Relaxed structures from a DFT study of S at the asymmetric 61.9° grain boundary (1 -5 5)/(-7 -1 1) (Σ17) in fluorite CoSi2

They can include metastable forms and reference structures, such as a clean host or a free molecule. Learned potentials proposed many of the starting structures, and made any amorphous part.

A form of the boundary (Co78S8Si156), relaxed in r2SCAN:
242
Lattice="7.5173 0 0.0005 1.8793 13.4211 -0.004 -0.6758 6.6309 30.8003" pbc="T T T"
Si 3.764 1.342 0.194
Si 7.525 1.316 0.188
Co 5.646 2.644 0.349
Co 1.881 2.641 0.384
Si 3.763 3.962 0.583
Si 7.523 3.959 0.574
Si 3.76 6.57 0.946
Si 7.526 6.579 0.938
Co 1.883 7.896 1.119
Co 5.633 7.893 1.11
Si 3.751 9.21 1.319
Si 7.512 9.201 1.264
Si 3.752 11.82 1.699
Si 7.519 11.849 1.653
Co 5.636 13.154 1.824
Co 1.886 13.149 1.87
Si 1.877 1.046 2.038
Si 5.648 1.055 2.027
Si 1.893 3.678 2.414
Si 5.661 3.695 2.392
Co 7.541 5.011 2.642
Co 3.761 5.001 2.658
Si 1.893 6.333 2.814
Si 5.649 6.302 2.773
Si 5.639 8.905 3.149
Si 1.854 8.94 3.151
Co 7.495 10.261 3.317
Co 3.742 10.226 3.458
Si 5.601 11.59 3.498
Si 1.85 11.591 3.563
Si 5.673 14.237 3.829
Si 1.885 14.197 3.912
Co 1.921 2.102 4.094
Co 5.678 2.146 4.079
Si 3.801 3.418 4.284
Si 7.573 3.417 4.273
Si 3.775 5.914 4.749
Si 7.565 5.936 4.719
Si 3.806 8.512 4.815
Si 7.472 8.582 4.818
Co 5.626 7.226 4.909
Co 1.879 7.369 4.901
Si 7.39 11.501 5.222
Si 3.685 11.431 5.38
Co 5.537 12.728 5.477
Co 1.74 12.671 5.645
Si 3.668 13.965 5.745
Si 7.397 14.023 5.734
Si 5.759 3.145 6.047
Si 2.038 3.086 6.057
Co 7.703 4.284 6.508
Si 5.818 5.646 6.542
Si 1.975 5.672 6.488
Co 3.895 4.332 6.648
S 7.007 9.74 6.646
S 1.831 7.823 7.102
Si 5.424 8.059 7.052
S 3.925 10.597 7.544
Si 5.398 12.453 7.718
S 1.49 12.44 7.815
Si 3.54 14.398 8.119
Si 7.059 14.469 8.119
Si 7.191 2.802 8.274
Co 3.575 8.519 8.349
Co 7.446 8.483 8.321
Si 3.4 2.778 8.385
Si 1.435 4.65 8.651
Si 5.067 4.731 8.734
Co 3.391 12.253 8.974
Co 7.241 12.372 9.058
Si 7.118 6.541 9.264
Si 3.436 6.537 9.383
Co 1.481 2.608 9.707
Co 5.33 2.659 9.709
Si 5.431 8.34 9.661
Si 1.64 8.326 9.77
Si 7.235 10.176 9.972
Si 3.448 10.142 10.078
Co 7.123 4.372 10.158
Si 5.331 12.007 10.334
Co 1.508 6.096 10.447
Si 1.572 11.955 10.436
Co 5.316 6.142 10.544
Si 3.407 13.84 10.708
Si 7.17 13.898 10.735
Si 9.057 15.62 11.111
Si 5.287 15.712 11.069
Co 5.346 9.905 11.285
Co 1.582 9.879 11.358
Si 1.6 4.058 11.528
Si 5.207 4.075 11.556
Si 3.405 5.928 11.887
Si 7.187 6.011 11.925
Co 1.532 13.577 12.022
Co 5.287 13.614 11.981
Si 1.54 7.755 12.245
Si 5.302 7.791 12.235
Si 3.472 9.643 12.639
Si 7.194 9.647 12.618
Co 7.171 3.855 12.719
Co 3.401 3.818 12.822
Si 1.55 11.486 13.002
Si 5.311 11.503 12.96
Si 3.426 13.315 13.33
Si 7.162 13.319 13.33
Co 3.417 7.51 13.516
Co 7.18 7.541 13.542
Si 5.295 15.139 13.721
Si 1.535 15.162 13.702
Si 1.51 3.573 14.103
Si 5.309 3.578 14.102
Co 3.439 11.225 14.287
Co 7.176 11.22 14.29
Si 3.428 5.411 14.49
Si 7.182 5.417 14.464
Si 1.542 7.252 14.845
Si 5.295 7.253 14.835
Co 3.4 14.892 15.017
Co 7.19 14.897 15.021
Si 3.422 9.097 15.209
Si 7.174 9.112 15.225
Si 1.549 10.931 15.577
Si 5.301 10.945 15.593
Co 1.532 5.146 15.781
Co 5.323 5.151 15.785
Si 3.427 12.79 15.968
Si 7.18 12.791 15.957
Si 1.54 14.625 16.338
Si 5.295 14.632 16.312
Co 1.546 8.822 16.513
Co 5.284 8.818 16.515
Si 3.414 16.464 16.701
Si 7.213 16.469 16.7
Si 3.428 4.903 17.081
Si 7.187 4.881 17.1
Co 1.542 12.501 17.26
Co 5.305 12.533 17.287
Si 1.561 6.723 17.472
Si 5.296 6.727 17.473
Si 3.411 8.54 17.842
Si 7.173 8.557 17.801
Co 5.321 16.224 17.98
Co 1.552 16.188 18.083
Si 1.529 10.395 18.184
Si 5.251 10.4 18.163
Si 3.42 12.252 18.567
Si 7.183 12.287 18.558
Co 3.435 6.428 18.821
Co 7.191 6.466 18.781
Si 1.536 14.031 18.878
Si 5.318 14.114 18.916
Si 3.515 15.968 19.247
Si 7.123 15.984 19.274
Co 7.141 10.163 19.444
Co 3.377 10.138 19.517
Si 3.436 4.331 19.734
Si -0.334 4.423 19.691
Si 1.552 6.144 20.067
Si 5.315 6.203 20.094
Co 3.407 13.901 20.259
Si 7.151 8.087 20.367
Co 7.214 13.946 20.356
Si 3.391 8.035 20.468
Co 1.6 15.67 20.645
Si 5.275 9.9 20.724
Si 1.488 9.867 20.83
Si 7.082 11.717 21.032
Si 3.292 11.703 21.141
Co 3.393 17.384 21.093
Co 7.241 17.435 21.096
Si 5.287 13.505 21.419
Si 1.604 13.501 21.538
Co 1.482 7.67 21.744
Co 5.331 7.79 21.828
Si 3.655 15.312 22.068
Si 7.288 15.393 22.151
Si 5.323 17.265 22.417
Co 5.148 11.524 22.453
Co 1.277 11.56 22.481
Si 1.531 17.24 22.528
Si 1.664 5.573 22.684
Si 5.182 5.645 22.684
S 7.233 7.603 22.987
Si 3.325 7.589 23.084
S 4.798 9.446 23.259
S 6.891 12.219 23.7
Si 3.299 11.984 23.75
S 1.716 10.303 24.156
Co 4.828 15.711 24.155
Si 2.905 14.396 24.26
Si 6.748 14.371 24.315
Co 1.02 15.759 24.294
Si 6.684 16.956 24.746
Si 2.964 16.897 24.756
Si 1.326 6.019 25.068
Si 5.055 6.078 25.058
Co 6.982 7.372 25.157
Co 3.186 7.314 25.326
Si 5.038 8.611 25.423
Si 1.333 8.542 25.58
Co 6.844 12.673 25.902
Co 3.096 12.816 25.894
Si 1.25 11.46 25.984
Si 4.917 11.531 25.988
Si 1.157 14.106 26.084
Si 4.948 14.129 26.053
Si 1.15 16.626 26.529
Si 4.922 16.625 26.519
Co 3.044 17.896 26.723
Co 6.801 17.941 26.709
Si 6.838 5.845 26.89
Si 4.929 19.227 26.969
Si 6.873 8.452 27.239
Si 3.122 8.453 27.304
Co 4.981 9.817 27.344
Co 1.228 9.782 27.485
Si 3.084 11.138 27.653
Si 6.869 11.103 27.652
Si 3.074 13.741 28.029
Si 6.829 13.709 27.988
Co 4.962 15.042 28.144
Co 1.181 15.031 28.16
Si 3.061 16.347 28.411
Si 6.83 16.365 28.389
Si 3.075 18.987 28.775
Si 6.846 18.997 28.764
Co 6.837 6.893 28.933
Co 3.086 6.889 28.979
Si 1.204 8.193 29.15
Si 4.971 8.222 29.103
Si 1.21 10.842 29.538
Si 4.972 10.833 29.483
Co 3.09 12.149 29.692
Co 6.84 12.146 29.684
Si 1.197 13.464 29.864
Si 4.963 13.472 29.857
Si 1.2 16.084 30.228
Si 4.96 16.081 30.219
Co 6.842 17.402 30.418
Co 3.077 17.398 30.454
Si 1.197 18.727 30.614
Si 4.959 18.701 30.608

A form of the boundary (Co78S8Si156), relaxed in r2SCAN:
242
Lattice="7.5173 0 0.003 1.8793 13.4211 -0.0055 -6.6307 6.5337 30.6736" pbc="T T T"
Si 3.758 1.322 0.187
Si 7.518 1.337 0.198
Co 1.881 2.647 0.354
Co 5.632 2.644 0.364
Si 3.753 3.966 0.572
Si 7.511 3.961 0.592
Si 3.764 6.582 0.927
Si 7.528 6.577 0.941
Co 1.886 7.907 1.099
Co 5.651 7.892 1.121
Si 3.769 9.207 1.296
Si 7.523 9.207 1.304
Si 3.775 11.828 1.686
Si 7.52 11.823 1.697
Co 1.878 13.138 1.828
Co 5.639 13.149 1.862
Si 1.88 1.046 2.019
Si 5.636 1.048 2.03
Si 1.873 3.698 2.394
Si 5.63 3.702 2.396
Co 3.756 5.022 2.637
Co 7.511 5.023 2.664
Si 1.87 6.333 2.785
Si 5.631 6.326 2.815
Si 1.899 8.93 3.126
Si 5.665 8.91 3.144
Co 3.801 10.225 3.409
Co 7.536 10.221 3.427
Si 1.908 11.566 3.499
Si 5.677 11.604 3.573
Si 1.87 14.233 3.828
Si 5.642 14.217 3.894
Co 1.848 2.125 4.062
Co 5.622 2.151 4.074
Si -0.027 3.44 4.277
Si 3.721 3.42 4.26
Si 3.734 5.943 4.709
Si -0.04 5.965 4.736
Si 3.771 8.547 4.801
Co 1.875 7.363 4.852
Si 7.488 8.56 4.86
Co 5.614 7.333 4.999
Si 3.852 11.382 5.364
Si 7.631 11.417 5.367
Co 2.024 12.681 5.455
Co 5.781 12.706 5.585
Si 3.844 13.981 5.714
Si 7.676 13.996 5.688
Si 1.736 3.103 6.031
Si 5.539 3.172 6.029
Co 3.594 4.304 6.491
Si 1.809 5.682 6.457
Co -0.127 4.373 6.603
Si 5.473 5.693 6.61
S 2.113 7.818 7.041
Si 5.953 8.2 7.045
S 4.338 10.415 7.414
S 0.664 10.591 7.482
Si 2.269 12.401 7.663
S 5.995 12.91 7.803
Si 0.681 14.4 8.041
Si 4.256 14.336 8.085
Si 0.473 2.73 8.315
Si 4.217 2.815 8.258
Co 0.355 8.507 8.297
Co 3.954 8.45 8.278
Si 2.457 4.615 8.617
Si -1.13 4.643 8.711
Co 4.158 12.129 8.912
Si 4.427 6.373 8.975
Co 0.336 12.277 8.95
Si 0.487 6.485 9.285
Co 2.384 2.555 9.638
Si 5.991 8.261 9.606
Co -1.47 2.584 9.655
Si 2.223 8.293 9.724
Si 4.135 10.049 10.007
Si 0.361 10.113 10.013
Co 4.268 4.334 10.135
Si 2.267 11.941 10.285
Co 2.432 6.084 10.357
Si 6.024 11.892 10.367
Co -1.387 6.075 10.465
Si 0.418 13.824 10.644
Si 4.184 13.774 10.641
Si 2.339 15.66 11.011
Si 6.085 15.559 11.059
Co 6.016 9.802 11.265
Co 2.251 9.866 11.282
Si -1.327 4.015 11.493
Si 2.289 4.018 11.458
Si 0.505 5.886 11.808
Si 4.237 5.967 11.854
Co 2.311 13.558 11.907
Co 6.058 13.509 11.953
Si -1.419 7.7 12.18
Si 2.343 7.715 12.177
Si 0.394 9.58 12.583
Si 4.153 9.592 12.584
Co 0.49 3.783 12.749
Co 4.227 3.801 12.666
Si -1.457 11.418 12.926
Si 2.305 11.469 12.921
Si 0.437 13.265 13.256
Si 4.177 13.27 13.271
Co 0.471 7.451 13.451
Co 4.211 7.484 13.488
Si 2.327 15.093 13.646
Si 6.081 15.106 13.636
Si -1.427 3.527 14.032
Si 2.369 3.526 14.044
Co 0.433 11.17 14.222
Co 4.181 11.177 14.233
Si 0.459 5.358 14.429
Si 4.218 5.359 14.406
Si -1.415 7.196 14.768
Si 2.335 7.198 14.789
Co 0.431 14.845 14.947
Co 4.214 14.845 14.958
Si 0.469 9.04 15.141
Si 4.222 9.06 15.162
Si -1.457 10.895 15.509
Si 2.297 10.915 15.53
Co -1.448 5.109 15.713
Co 2.335 5.11 15.724
Si 0.431 12.757 15.882
Si 4.181 12.758 15.903
Si 2.307 14.597 16.242
Si -1.452 14.595 16.265
Co -1.415 8.777 16.439
Co 2.333 8.785 16.449
Si 0.397 16.429 16.627
Si 4.193 16.428 16.639
Si -3.315 4.849 17.036
Si 0.439 4.862 17.025
Co -1.445 12.471 17.184
Co 2.295 12.504 17.22
Si -1.411 6.684 17.4
Si 2.328 6.689 17.415
Si 4.223 8.537 17.745
Si 0.461 8.486 17.75
Co 2.276 16.172 17.922
Co -1.461 16.154 18.006
Si -1.388 10.363 18.087
Si 2.372 10.375 18.088
Si 0.423 12.24 18.494
Si 4.185 12.255 18.491
Co -3.292 6.446 18.718
Co 0.455 6.396 18.764
Si -1.471 13.988 18.817
Si 2.26 14.069 18.863
Si 0.477 15.937 19.213
Si 4.093 15.94 19.178
Co 0.515 10.089 19.389
Co -3.25 10.153 19.406
Si -3.319 4.396 19.612
Si 0.427 4.295 19.66
Si 2.348 6.131 20.027
Si -1.418 6.18 20.03
Co 4.153 13.88 20.206
Si -3.258 8.063 20.304
Co 0.334 13.87 20.314
Si 0.498 8.014 20.386
Co -1.502 15.621 20.536
Si 2.404 9.842 20.658
Si -1.369 9.906 20.664
Si 0.543 11.661 20.947
Co 0.382 17.4 21.033
Co 4.236 17.37 21.016
Si -3.225 11.694 21.065
Si 2.279 13.47 21.386
Co 2.43 7.678 21.721
Si -1.661 13.582 21.696
Co -1.392 7.826 21.759
Si 3.896 15.312 21.96
Si 0.309 15.34 22.054
Co 2.411 11.448 22.374
Co -1.188 11.504 22.393
Si -1.451 17.139 22.414
Si 2.293 17.224 22.356
Si -1.49 5.618 22.586
Si 2.085 5.554 22.63
S -3.23 7.045 22.868
Si 0.497 7.554 23.008
S 2.102 9.364 23.189
S -1.573 9.539 23.257
Si -3.187 11.755 23.627
S 0.653 12.136 23.63
Si -2.707 14.262 24.061
Co 2.893 15.581 24.068
Si 0.957 14.273 24.214
Co -0.828 15.651 24.18
Si -2.773 16.783 24.642
Si 1.029 16.851 24.64
Si -4.911 5.959 24.983
Si -1.078 5.974 24.957
Co -3.015 7.249 25.086
Co 0.742 7.273 25.216
Si -4.865 8.537 25.304
Si -1.086 8.573 25.308
Co -2.848 12.622 25.672
Si -4.722 11.394 25.811
Co 0.891 12.592 25.819
Si -1.005 11.408 25.87
Si 2.806 13.99 25.935
Si -0.968 14.012 25.962
Si -0.955 16.535 26.411
Si 2.793 16.515 26.395
Co -2.856 17.804 26.597
Co 0.918 17.83 26.609
Si -2.876 5.738 26.777
Si 0.896 5.722 26.843
Si -2.911 8.351 27.098
Si 0.858 8.389 27.172
Co -4.77 9.734 27.244
Co -1.036 9.73 27.262
Si -2.899 11.044 27.528
Si 0.867 11.025 27.545
Si -2.865 13.629 27.856
Si 0.896 13.622 27.886
Co -4.745 14.932 28.007
Co -0.991 14.933 28.034
Si -2.865 16.252 28.275
Si 0.893 16.257 28.277
Si -2.87 18.907 28.641
Si 0.886 18.909 28.652
Co -2.873 6.806 28.809
Co 0.888 6.816 28.843
Si -4.754 8.132 28.974
Si -1.009 8.127 28.985
Si -4.757 10.748 29.367
Si -1.003 10.748 29.375
Co -2.885 12.062 29.55
Co 0.88 12.048 29.572
Si -4.762 13.378 29.73
Si -0.998 13.373 29.744
Si -4.745 15.994 30.079
Si -0.987 15.989 30.099
Co -2.866 17.311 30.307
Co 0.885 17.308 30.318
Si -4.752 18.618 30.473
Si -0.992 18.633 30.484

The guest in the perfect crystal (Co48SSi96), relaxed in r2SCAN:
145
Lattice="13.0204 0 0 -4.3401 12.2757 0 -4.3401 -6.1379 11.276" pbc="T T T"
Si 8.702 0.766 0.007
Si 0.011 2.291 0.027
Co 2.227 3.089 0.009
Co 8.686 3.07 0.001
Si 10.849 3.828 0.005
Si 2.181 5.418 0
Si 8.679 5.367 0.002
Co -2.168 6.122 0.008
Si -2.169 8.42 0.005
Si 4.345 8.483 0.005
Co 6.518 9.215 0.008
Si 2.19 9.939 0.003
Si 8.685 9.955 0.007
Si 6.489 11.503 0.009
Co 2.204 12.245 0.011
Co 8.641 12.251 0.01
S 3.809 1.656 0.93
Co 3.29 -0.143 1.848
Co 5.4 3.093 1.842
Si 1.089 -0.791 1.892
Si 7.65 -0.811 1.904
Co 9.77 -0.007 1.896
Si 5.619 0.607 1.942
Si -1.09 0.758 1.89
Si 9.743 2.29 1.887
Co -1.12 3.051 1.892
Si 7.585 3.837 1.874
Si 0.929 3.884 1.902
Si -1.121 5.382 1.897
Si 5.43 5.424 1.877
Co 1.077 6.138 1.89
Co 7.591 6.133 1.878
Si -3.259 6.894 1.884
Si 3.26 6.911 1.887
Si 1.095 8.435 1.893
Si 7.596 8.436 1.888
Co -3.254 9.187 1.883
Co 3.264 9.198 1.902
Si -1.071 9.891 1.876
Si 5.443 9.964 1.891
Si 3.152 3.22 2.07
Si 4.346 -0.787 3.778
Si 10.867 -0.766 3.77
Co 0.017 0.006 3.753
Co 6.542 -0.026 3.817
Si 2.191 0.792 3.752
Si 8.698 0.765 3.775
Si -0.022 2.303 3.785
Si 6.493 2.291 3.768
Co 8.649 3.064 3.755
Si -2.196 3.835 3.77
Si 2.146 5.435 3.818
Si 8.674 5.367 3.761
Co -2.179 6.137 3.773
Co 4.35 6.147 3.776
Si -0.009 6.903 3.775
Si 6.522 6.916 3.766
Si -2.167 8.436 3.768
Si 4.353 8.444 3.781
Co 0.011 9.194 3.775
Co 6.523 9.211 3.767
Si -4.328 9.976 3.759
Si 2.182 9.954 3.783
Co 2.114 3.119 3.875
Si 4.414 3.889 3.908
Co 1.097 -3.058 5.635
Si 3.266 -2.299 5.647
Si 9.778 -2.301 5.64
Si 1.106 -0.753 5.626
Co -3.235 0 5.644
Co 3.275 0.005 5.641
Si -1.076 0.777 5.632
Si -3.262 2.299 5.635
Co -1.105 3.082 5.65
Co -5.417 6.138 5.634
Si -3.254 6.915 5.648
Si -5.411 8.44 5.639
Co 7.61 -3.073 5.66
Si 7.624 -0.782 5.679
Si 5.445 0.757 5.667
Si 3.259 2.301 5.676
Co 5.449 3.054 5.678
Si 7.606 3.837 5.651
Si 1.045 3.881 5.71
Si -1.099 5.382 5.655
Si 5.446 5.386 5.673
Co 1.066 6.172 5.677
Si 3.254 6.912 5.655
Si 1.094 8.456 5.662
Si 2.181 -3.828 7.515
Si 8.693 -3.843 7.533
Co -2.161 -3.071 7.51
Co 4.352 -3.054 7.531
Si 0.011 -2.291 7.503
Si 6.529 -2.312 7.541
Si -2.151 -0.773 7.516
Si 4.354 -0.761 7.525
Co 0.011 0.009 7.5
Co 6.531 -0.014 7.544
Si -4.323 0.757 7.521
Si 2.184 0.778 7.512
Si 0 2.307 7.517
Si 6.525 2.282 7.542
Co -4.33 3.055 7.517
Co 2.17 3.077 7.543
Si -2.176 3.847 7.525
Si 4.341 3.826 7.53
Si -4.337 5.358 7.51
Si 2.169 5.377 7.532
Co -2.18 6.149 7.535
Co 4.336 6.133 7.522
Si -6.508 6.902 7.507
Si -0.012 6.924 7.544
Si -1.074 -3.847 9.344
Si 5.441 -3.834 9.406
Co 1.096 -3.058 9.383
Co 7.627 -3.081 9.423
Si -3.231 -2.313 9.404
Si 3.268 -2.292 9.397
Si 7.611 -0.781 9.416
Si 1.108 -0.727 9.362
Co -3.236 -0.021 9.395
Co 3.268 0.006 9.396
Si -1.077 0.783 9.371
Si 5.436 0.755 9.404
Si -3.238 2.279 9.384
Si 3.257 2.301 9.408
Co 5.426 3.048 9.409
Co -1.08 3.076 9.388
Si -5.421 3.799 9.386
Si 1.087 3.845 9.408
Si 5.393 5.32 9.364
Si -1.077 5.37 9.395
Co -5.436 6.104 9.374
Co 1.087 6.143 9.403
Si -3.26 6.908 9.418
Si 3.253 6.899 9.4
Si -2.295 -5.535 11.143
Si 2.216 -3.846 11.247
Si 0.078 -2.129 11.155
Si -4.292 5.246 11.203
Co 0.015 0.083 11.256
Si -4.339 0.732 11.272
Si 2.192 0.786 11.27
Co -4.323 3.005 11.262

The guest in the perfect crystal (Co48SSi96), relaxed in r2SCAN:
145
Lattice="13.0204 0 0 -4.3401 12.2757 0 -4.3401 -6.1379 11.276" pbc="T T T"
Si 1.712 0.61 0.004
Si 8.675 0.777 0.003
S 3.685 1.298 0.004
Si -0.059 2.31 0.005
Si 6.5 2.301 0.006
Co 2.25 2.951 0.005
Co 8.669 3.07 0.004
Si 10.834 3.834 0.003
Si 4.424 3.908 0.003
Si 2.186 5.31 0.006
Si 8.672 5.375 0.006
Co 4.341 6.145 0.005
Co 10.849 6.121 0.006
Si 0.012 6.84 0.003
Si 6.519 6.894 0.004
Si -2.17 8.416 0.007
Si 4.328 8.425 0.007
Co 0.014 9.11 0.006
Co 6.479 9.182 0.005
Si 2.218 9.913 0.002
Si 8.641 9.931 0.004
Si 0.152 11.287 0.009
Si 6.358 11.461 0.006
Co 2.198 12.237 0.005
Co 8.449 12.201 0.004
Co 3.269 0.077 1.77
Si 1.043 -0.789 1.903
Si 7.591 -0.789 1.905
Co 9.728 0.002 1.905
Si -1.141 0.772 1.913
Si 5.527 0.783 1.93
Si 9.751 2.308 1.894
Co -1.081 3.067 1.883
Co 5.452 3.103 1.928
Si 1.094 3.803 1.886
Si 7.617 3.855 1.896
Si -1.086 5.366 1.888
Si 5.439 5.4 1.904
Co 1.105 6.086 1.88
Co 7.605 6.153 1.894
Si -3.249 6.912 1.88
Si 3.264 6.892 1.891
Si 1.095 8.394 1.893
Si 7.595 8.445 1.882
Co -3.247 9.219 1.871
Co 3.251 9.188 1.898
Si -1.087 9.985 1.858
Si 5.412 9.967 1.89
Si 3.296 2.451 2.104
Si 4.329 -0.744 3.721
Si 2.171 0.785 3.741
Si 0.009 6.914 3.748
Si -2.164 8.441 3.747
Co -0.004 9.231 3.728
Co 6.515 9.221 3.75
Si 10.847 -0.754 3.77
Co 0.008 0.015 3.753
Co 6.515 0.003 3.788
Si 8.675 0.789 3.778
Si -0.005 2.317 3.777
Si 6.53 2.318 3.8
Co 2.152 3.106 3.838
Co 8.691 3.09 3.782
Si -2.164 3.847 3.764
Si 4.369 3.885 3.829
Si 2.18 5.392 3.786
Si 8.681 5.389 3.781
Co -2.163 6.148 3.755
Co 4.352 6.159 3.78
Si 6.526 6.918 3.779
Si 4.345 8.449 3.775
Si -4.343 9.98 3.755
Si 2.169 9.981 3.759
Co 7.588 -3.054 5.638
Si 3.268 -2.284 5.619
Si 9.748 -2.271 5.603
Si 1.096 -0.749 5.624
Co -3.254 0.029 5.644
Co 3.263 0.018 5.606
Si -1.082 0.784 5.632
Co -1.092 3.084 5.648
Si -1.08 5.382 5.629
Co 1.085 6.167 5.641
Si -3.248 6.92 5.631
Si -5.413 8.454 5.617
Si 1.079 8.461 5.623
Co -3.24 9.22 5.611
Si 7.6 -0.756 5.659
Si 5.433 0.781 5.653
Si -3.261 2.323 5.666
Si 3.268 2.315 5.67
Co 5.442 3.082 5.673
Si 1.069 3.866 5.68
Si 7.61 3.854 5.664
Si 5.436 5.388 5.662
Co -5.418 6.155 5.68
Si 3.258 6.923 5.651
Co -2.19 -3.033 7.448
Si 2.19 -3.819 7.486
Si 8.673 -3.822 7.51
Co 4.349 -3.048 7.504
Si 0.027 -2.254 7.453
Si 6.515 -2.29 7.519
Si -2.161 -0.747 7.501
Si 4.341 -0.749 7.507
Co 0.012 0.02 7.505
Co 6.518 0.01 7.532
Si -4.331 0.776 7.535
Si 2.186 0.779 7.505
Si 0.006 2.309 7.513
Si 6.515 2.303 7.542
Co 2.177 3.082 7.535
Si -2.17 3.843 7.524
Si 4.339 3.841 7.528
Si 2.167 5.383 7.517
Co -2.166 6.14 7.497
Co 4.348 6.152 7.531
Si -6.51 6.921 7.543
Si -0.006 6.928 7.504
Co -4.344 3.093 7.559
Si -4.352 5.393 7.568
Si -1.044 -3.686 9.183
Si 5.411 -3.83 9.393
Co 7.598 -3.072 9.401
Co 1.111 -3.035 9.357
Si -3.247 -2.335 9.396
Si 3.276 -2.283 9.387
Si 7.594 -0.772 9.401
Si 1.099 -0.738 9.383
Co -3.234 -0.052 9.405
Co 3.265 0.014 9.392
Si -1.076 0.753 9.391
Si 5.432 0.773 9.403
Si -3.245 2.256 9.398
Si 3.255 2.306 9.407
Co -1.087 3.05 9.387
Co 5.433 3.081 9.416
Si -5.426 3.847 9.426
Si 1.073 3.829 9.393
Si -1.09 5.348 9.384
Si 5.383 5.348 9.384
Co 1.048 6.139 9.379
Si -3.154 6.921 9.352
Si 3.2 6.91 9.369
Co -5.41 6.213 9.516

The guest in the perfect crystal (Co48SSi96), relaxed in r2SCAN:
145
Lattice="13.0204 0 0 -4.3401 12.2757 0 -4.3401 -6.1379 11.276" pbc="T T T"
Co 6.508 -0.002 0.009
Si 8.678 0.774 0.005
Si -0.027 2.311 0.021
Si 6.545 2.307 0.045
Co 8.683 3.077 0.009
Si 10.85 3.839 0.006
Si 2.147 5.385 0.024
Si 8.677 5.373 0.006
Co 4.327 6.192 0.011
Si -0.006 6.902 0.006
Si 6.507 6.918 0.006
Si -2.178 8.435 0.007
Si 4.326 8.469 0.012
Co -0.01 9.196 0.009
Co 6.499 9.21 -0.001
Si 2.16 9.971 0.005
Si 8.665 9.969 0.006
Si 0.003 11.467 0.047
Si 6.472 11.505 0.011
Co 8.621 12.265 0.012
Si 2.017 0.647 0.169
Co 2.118 3.1 0.153
Si 4.401 4.015 0.166
Si 1.036 -0.803 1.933
Si 7.576 -0.758 1.896
Co 3.226 -0.017 1.924
Co 9.743 0.006 1.887
Si -1.112 0.772 1.898
Si 5.402 0.781 1.877
Si 9.752 2.304 1.89
Co -1.105 3.071 1.9
Co 5.43 3.097 1.923
Si 7.603 3.847 1.896
Si -1.092 5.371 1.874
Si 5.438 5.423 1.932
Co 7.598 6.146 1.879
Co 1.073 6.153 1.901
Si -3.258 6.905 1.87
Si 3.239 6.926 1.896
Si 1.074 8.446 1.892
Si 7.589 8.44 1.868
Co -3.266 9.198 1.879
Co 3.238 9.222 1.887
Si -1.096 9.961 1.894
Si 5.405 9.985 1.865
Si 3.249 2.301 2.04
Si 1.047 3.862 1.962
Co -2.177 6.138 3.742
Co 6.494 9.215 3.718
Si 4.327 -0.77 3.786
Si 10.83 -0.76 3.76
Co -0.024 0.001 3.775
Co 6.485 0.015 3.764
Si 2.151 0.767 3.8
Si 8.657 0.776 3.756
Si -0.012 2.297 3.771
Si 6.505 2.309 3.786
Co 2.153 3.079 3.833
Co 8.675 3.071 3.77
Si -2.184 3.841 3.771
Si 4.333 3.85 3.8
Si 2.167 5.378 3.771
Si 8.676 5.37 3.756
Co 4.328 6.155 3.774
Si -0.014 6.914 3.77
Si 6.505 6.914 3.756
Si -2.177 8.437 3.756
Si 4.322 8.45 3.76
Co -0.01 9.207 3.769
Si -4.354 9.972 3.756
Si 2.15 9.99 3.756
Co 1.086 -3.064 5.629
Co 7.57 -3.057 5.63
Si 3.256 -2.295 5.64
Si 9.724 -2.277 5.566
Si 7.572 -0.756 5.643
Si 1.088 -0.745 5.627
Co 9.742 0.013 5.632
Si -1.106 0.773 5.643
Si -3.266 2.305 5.647
Co -1.094 3.062 5.638
Si 7.587 3.827 5.641
Si -1.074 5.358 5.602
Si 5.399 5.354 5.627
Co 1.083 6.145 5.636
Co 7.586 6.128 5.629
Si -3.253 6.9 5.62
Si 3.24 6.918 5.644
Si -5.436 8.441 5.561
Si 1.072 8.444 5.646
Co 3.25 0 5.668
Si 5.417 0.769 5.655
Si 3.252 2.299 5.68
Co 5.42 3.068 5.668
Si 1.067 3.846 5.676
Co -2.23 -3.033 7.41
Si 0.034 -2.173 7.425
Si -6.624 6.823 7.426
Si 2.197 -3.858 7.483
Si 8.647 -3.832 7.508
Co 4.333 -3.069 7.529
Si 6.503 -2.299 7.522
Si 4.336 -0.768 7.536
Si -2.191 -0.747 7.509
Co -0.01 0.035 7.526
Co 6.506 0 7.533
Si -4.348 0.767 7.524
Si 2.164 0.777 7.533
Si -0.009 2.318 7.526
Si 6.505 2.299 7.537
Co -4.346 3.068 7.531
Co 2.161 3.071 7.543
Si -2.169 3.814 7.512
Si 4.326 3.833 7.533
Si -4.316 5.345 7.485
Si 2.146 5.367 7.523
Co -2.123 6.099 7.464
Co 4.299 6.128 7.527
Si 0.016 6.907 7.512
Si -0.784 -4.054 8.526
Si -3.092 6.787 9.335
Si 5.42 -3.834 9.407
Co 1.089 -3.118 9.391
Co 7.596 -3.076 9.403
Si -3.239 -2.317 9.389
Si 3.246 -2.308 9.403
Si 1.064 -0.769 9.407
Si 7.602 -0.778 9.402
Co -3.252 -0.007 9.405
Co 3.234 -0.012 9.409
Si -1.096 0.782 9.401
Si 5.411 0.774 9.402
Si -3.262 2.296 9.409
Si 3.254 2.298 9.409
Co -1.098 3.074 9.402
Co 5.426 3.087 9.409
Si -5.425 3.841 9.403
Si 1.078 3.838 9.405
Si -1.061 5.348 9.397
Si 5.415 5.384 9.408
Co -5.383 6.143 9.394
Co 1.072 6.143 9.401
Si 3.236 6.906 9.403
S -0.678 -4.129 10.562
Co 6.506 -0.001 11.27
